Relaxed structures: Pnnm OsP2(101) on P4/nmm PrSF(001)

1 cell of OsP2(101) on 2 of PrSF(001), with [010] along [110]; the film is strained by −4.3% and −4.7% in the plane and +0.4% along its normal. The learned potential PET-MAD placed the film on the substrate, for up to three pairs of terminations. DFT then relaxed up to 6 Å on each side of the interface, with the rest of the substrate held and the rest of the film rigid, and the same atoms of each slab alone.

The interface (12 F, 18 Os, 36 P, 12 Pr and 12 S atoms), relaxed in r2SCAN+rVV10:
90
Lattice="3.9719 3.9719 0 -3.9719 3.9719 0 0 0 56" pbc="T T F"
S -1.981 3.972 6.717
S 1.991 3.972 6.717
Pr 0.005 1.98 7.647
Pr 0.005 5.952 7.647
F -1.983 1.982 9.289
F -3.966 3.967 9.291
F 0.006 3.967 9.291
F -1.983 5.954 9.289
Pr -1.985 3.97 10.917
Pr 1.987 3.97 10.917
S 0 1.986 11.786
S 0 5.958 11.786
S -1.986 3.972 13.859
S 1.986 3.972 13.859
Pr 0 1.986 14.705
Pr 0 5.958 14.705
F 0 0 16.286
F -1.986 1.986 16.286
F 1.986 1.986 16.286
F 0 3.972 16.286
Pr -1.986 3.972 17.868
Pr 1.986 3.972 17.868
S 0 1.986 18.714
S 0 5.958 18.714
S -1.986 3.972 20.787
S 1.986 3.972 20.787
Pr 0.001 1.981 21.634
Pr 0.005 5.957 21.633
F -3.963 3.966 23.225
F 0.01 3.97 23.233
F -1.983 5.948 23.233
F 1.993 5.949 23.225
Pr 1.994 3.949 24.787
Pr -1.963 3.964 24.785
S -0.027 1.909 25.788
S 0.078 5.985 25.788
P 1.69 3.574 27.655
P -1.589 4.27 27.653
Os -0.233 2.434 28.358
Os -0.445 6.189 28.359
P -3.45 4.271 28.719
P 1.689 5.436 28.721
P -0.343 3.389 30.404
P -1.4 6.302 30.406
Os 0.61 1.329 30.884
Os 0.659 5.35 30.885
P -2.288 3.33 31.333
P 2.629 4.276 31.332
P 0.596 2.376 33.014
P -0.384 5.359 33.022
Os -2.35 4.339 33.464
Os 1.621 4.338 33.465
P -1.327 2.328 33.914
P -0.344 7.296 33.908
P 0.606 4.369 35.573
P -2.386 5.358 35.565
Os -1.361 3.349 36.015
Os 2.611 3.348 36.016
P -0.338 1.338 36.465
P 0.646 6.306 36.459
P 1.595 3.379 38.124
P -1.396 4.368 38.116
Os -0.371 2.359 38.566
Os -0.371 6.33 38.567
P -3.32 4.32 39.016
P 1.636 5.317 39.01
P -0.406 3.379 40.667
P -1.387 6.361 40.675
Os 0.619 1.369 41.117
Os 0.619 5.34 41.118
P -2.33 3.33 41.567
P 2.625 4.327 41.561
P 0.584 2.389 43.218
P -0.397 5.372 43.226
Os -2.363 4.352 43.668
Os 1.608 4.351 43.669
P -1.34 2.34 44.118
P -0.357 7.309 44.112
P 0.578 4.391 45.777
P -2.4 5.382 45.775
Os -1.394 3.391 46.184
Os 2.569 3.386 46.186
P -0.376 1.373 46.655
P 0.617 6.341 46.654
P 1.622 3.322 48.513
P -1.329 4.341 48.508
Os -0.385 2.274 48.672
Os -0.283 6.353 48.67
P -3.321 4.357 49.289
P 1.608 5.317 49.282

The strained slab of Pnnm OsP2(101) alone (18 Os and 36 P atoms), relaxed in r2SCAN+rVV10:
54
Lattice="3.9719 3.9719 0 -3.9719 3.9719 0 0 0 34.56" pbc="T T F"
P 1.65 3.438 6.28
P -1.447 4.316 6.3
Os -0.352 2.5 7.12
Os -0.511 6.311 7.118
P -3.403 4.38 7.239
P 1.581 5.389 7.236
P -0.399 3.359 9.145
P -1.371 6.355 9.146
Os 0.641 1.339 9.62
Os 0.649 5.317 9.621
P -2.353 3.315 10.049
P 2.645 4.339 10.047
P 0.616 2.357 11.732
P -0.365 5.34 11.739
Os -2.331 4.32 12.182
Os 1.64 4.319 12.182
P -1.308 2.309 12.631
P -0.325 7.278 12.626
P 0.625 4.35 14.29
P -2.366 5.34 14.283
Os -1.341 3.33 14.733
Os 2.63 3.329 14.733
P -0.318 1.319 15.182
P 0.665 6.288 15.177
P 1.615 3.361 16.841
P -1.377 4.35 16.834
Os -0.352 2.341 17.284
Os -0.352 6.312 17.284
P -3.3 4.301 17.733
P 1.655 5.298 17.728
P -0.387 3.36 19.385
P -1.367 6.343 19.392
Os 0.638 1.351 19.835
Os 0.638 5.322 19.835
P -2.311 3.312 20.284
P 2.645 4.308 20.279
P 0.603 2.37 21.936
P -0.378 5.353 21.943
Os -2.344 4.333 22.386
Os 1.628 4.332 22.386
P -1.321 2.322 22.835
P -0.337 7.29 22.83
P 0.598 4.372 24.494
P -2.381 5.364 24.492
Os -1.375 3.373 24.901
Os 2.588 3.367 24.904
P -0.356 1.355 25.372
P 0.636 6.322 25.371
P 1.642 3.303 27.23
P -1.31 4.322 27.225
Os -0.366 2.255 27.39
Os -0.263 6.334 27.387
P -3.302 4.338 28.006
P 1.627 5.298 28
